Relaxed surfaces of GeLi2Te3 (C2/m)

Miller indices refer to the conventional cell with roughly a = 7.1 Å, b = 12.3 Å, c = 7.4 Å, beta = 108.6°. A slab's termination, or an adsorbate's site, needn't be the most stable one. Unless it was free, the lattice is the bulk crystal's, which may come from another functional.

A (131) slab (8 Ge, 16 Li and 24 Te atoms), relaxed in r2SCAN+rVV10 with the first 24 atoms held:
48
Lattice="9.2941 0 0 -4.1 10.9389 0 0 0 23.1427" pbc="T T F"
Te 5.508 5.079 10.029
Te -2.027 8.93 10.047
Li 1.004 0.62 10.122
Te 3.882 1.472 10.146
Ge 6.512 2.441 10.117
Li -1.046 6.089 10.122
Li 4.414 7.892 10.062
Ge 0.69 9.737 10.127
Te 3.321 10.706 10.098
Te -0.065 3.248 10.198
Li 2.789 4.286 10.182
Te 1.695 7.099 10.216
Te 6.412 2.615 12.945
Te 0.552 9.702 12.927
Li 3.558 1.577 12.961
Ge -0.165 3.422 13.026
Te 2.465 4.39 12.997
Li 5.343 5.243 13.021
Te -1.074 6.095 13.044
Ge 1.556 7.064 13.015
Li 3.293 10.712 13.021
Te 0.839 0.784 13.114
Te 4.273 7.871 13.096
Li -2.167 8.909 13.08
Te -0.506 7.905 6.136
Te 0.988 0.193 6.482
Te 4.828 7.272 6.599
Te 6.36 2.773 6.775
Te 2.458 4.291 7.075
Te 0.981 9.944 7.225
Li 3.548 1.562 7.295
Li 3.755 10.162 7.419
Ge 4.933 4.759 7.542
Li 1.896 6.989 7.494
Ge -2.541 8.84 7.474
Li -0.233 2.532 7.594
Li 6.58 3.33 15.548
Ge 1.414 1.103 15.601
Li 0.351 9.813 15.648
Li -1.508 6.639 15.723
Ge 4.788 7.961 15.668
Li 2.799 4.301 15.848
Te 1.266 6.857 15.917
Te 3.889 1.571 16.068
Te -0.013 3.089 16.368
Te -2.582 9.53 16.543
Te 5.359 5.669 16.661
Te 2.753 8.897 17.007

A (100) slab (8 Ge, 16 Li and 24 Te atoms), relaxed in r2SCAN+rVV10 with the first 18 atoms held:
48
Lattice="7.3714 0 0 0 12.0569 0 0 0 27.5509" pbc="T T F"
Li 4.003 0 12.118
Li 0.317 2.092 12.118
Ge 4.003 4.012 12.118
Li 0.317 6.028 12.118
Ge 4.003 8.045 12.118
Li 0.317 9.965 12.118
Te 5.291 6.028 13.638
Te 5.175 2.091 13.789
Te 1.707 3.938 13.761
Te 1.707 8.119 13.761
Te 5.175 9.966 13.789
Te 1.591 0 13.913
Li 6.565 0 15.433
Ge 2.88 2.017 15.433
Li 6.565 3.936 15.433
Li 2.88 6.028 15.433
Li 6.565 8.121 15.433
Ge 2.88 10.04 15.433
Te 3.366 0 6.318
Te 4.035 2.89 6.639
Te 4.035 9.167 6.639
Li 1.795 0 8.487
Li 1.97 3.767 8.613
Li 1.97 8.29 8.613
Ge 5 2.215 8.907
Ge 5 9.842 8.907
Te 6.403 0 9.124
Li 5.152 6.028 9.287
Te 6.709 3.849 9.953
Te 6.709 8.208 9.953
Te 2.596 6.028 10.257
Te 2.913 1.865 10.425
Te 2.913 10.191 10.425
Te 3.969 4.163 17.125
Te 3.969 7.894 17.125
Te 4.286 0 17.293
Te 0.173 2.179 17.598
Te 0.173 9.878 17.598
Li 1.73 0 18.264
Te 0.479 6.028 18.427
Ge 1.882 3.814 18.643
Ge 1.882 8.243 18.643
Li 4.912 2.262 18.938
Li 4.912 9.795 18.938
Li 5.087 6.028 19.064
Te 2.847 3.138 20.912
Te 2.847 8.919 20.912
Te 3.517 6.028 21.233

A (20-1) slab (16 Ge, 32 Li and 48 Te atoms), relaxed in r2SCAN+rVV10 with the first 34 atoms held:
96
Lattice="9.2941 0 0 -2.9471 18.353 0 0 0 28.0811" pbc="T T F"
Te 2.929 5.424 11.574
Te 1.456 14.601 11.574
Ge 3.03 2.689 12.313
Ge 5.646 5.759 12.313
Li -1.046 8.812 12.313
Ge 1.556 11.865 12.313
Ge 4.173 14.935 12.313
Li -2.519 17.988 12.313
Te 5.747 3.023 13.052
Te 4.273 12.199 13.052
Te 3.169 0.047 13.24
Te 8.277 6.041 13.24
Te 1.695 9.223 13.24
Te 6.803 15.217 13.24
Li 5.887 0.155 14.041
Li 8.601 3.339 14.041
Li 1.86 6.335 14.041
Li 4.414 9.331 14.041
Li 7.127 12.516 14.041
Li 0.387 15.512 14.041
Te 2.026 3.448 14.841
Te 4.738 6.63 14.841
Te 0.552 12.624 14.841
Te 3.264 15.806 14.841
Te 8.741 0.471 15.029
Te 7.268 9.648 15.029
Ge 2.164 0.806 15.768
Li 4.766 3.859 15.768
Ge 7.368 6.912 15.768
Ge 0.69 9.982 15.768
Li 3.293 13.035 15.768
Ge 5.895 16.089 15.768
Te 0.791 7.246 16.507
Te -0.682 16.423 16.507
Li 3.94 10.189 7.205
Li 0.56 17.887 7.223
Li 8.159 4.165 7.309
Te 7.384 1.485 7.368
Te 4.264 7.46 7.409
Te 7.047 10.5 7.406
Te 1.764 15.396 7.403
Te 1.513 3.427 7.458
Te -0.734 14.242 7.962
Te 4.915 1.524 8.628
Te -0.918 6.738 8.638
Ge 6.297 8.342 8.701
Ge 4.975 16.595 8.73
Li 3.743 4.811 8.85
Ge 0.368 1.627 8.857
Ge -0.395 11.746 8.884
Te -1.619 17.535 8.941
Te 2.04 10.848 9.064
Li 2.685 13.601 9.283
Te 5.361 14.085 9.615
Te 6.664 4.796 9.655
Li 1.695 17.011 9.853
Li 2.982 8.009 10.05
Li 5.347 11.445 10.698
Li 6.689 1.898 10.805
Li -1.387 14.363 10.801
Li 0.105 5.002 10.913
Te 5.508 8.642 11.142
Te 4.11 17.478 11.153
Te 0.21 2.281 11.346
Te -1.163 11.527 11.337
Te 4.984 1.213 16.735
Te 3.41 10.32 16.744
Te 7.431 4.369 16.928
Te 6.033 13.205 16.939
Li 2.142 16.846 17.168
Li 7.799 1.596 17.276
Li 3.634 7.484 17.281
Li 6.194 10.402 17.383
Li -0.735 13.838 18.031
Li 0.552 4.837 18.228
Te 4.877 17.051 18.426
Te 6.18 7.762 18.466
Li -0.438 8.246 18.798
Te 0.207 10.999 19.017
Te 3.866 4.312 19.14
Ge 4.826 1.867 19.224
Ge 2.642 10.101 19.197
Li -1.496 17.036 19.231
Ge 6.566 5.252 19.351
Ge 5.244 13.505 19.38
Te 3.165 15.109 19.443
Te 0.279 1.97 19.453
Te 2.981 7.606 20.119
Te 3.681 0.067 20.623
Te 7.105 2.009 20.713
Te 0.483 6.451 20.678
Te 4.494 11.347 20.675
Te -2.017 14.387 20.672
Li 3.382 17.682 20.772
Li 1.687 3.96 20.858
Li -1.693 11.658 20.876
